Relaxed surfaces of Ge6Sb (R-3m)

Miller indices refer to the conventional cell with roughly a = 4.0 Å, c = 75.0 Å. A slab's termination, or an adsorbate's site, needn't be the most stable one. Unless it was free, the lattice is the bulk crystal's, which may come from another functional.

A (0001) slab (12 Ge and 2 Sb atoms), relaxed in r2SCAN:
14
Lattice="4.0244 0 0 -2.0122 3.4852 0 0 0 35.6718" pbc="T T F"
Sb 0 0 7.155
Ge 0 2.323 8.403
Ge 0 2.323 10.846
Ge 2.012 1.162 11.657
Ge 2.012 1.162 14.133
Ge 0 2.323 14.954
Ge 0 2.323 17.425
Ge 2.012 1.162 18.246
Ge 2.012 1.162 20.717
Ge 0 2.323 21.539
Ge 0 2.323 24.014
Ge 2.012 1.162 24.825
Ge 2.012 1.162 27.268
Sb 0 0 28.517
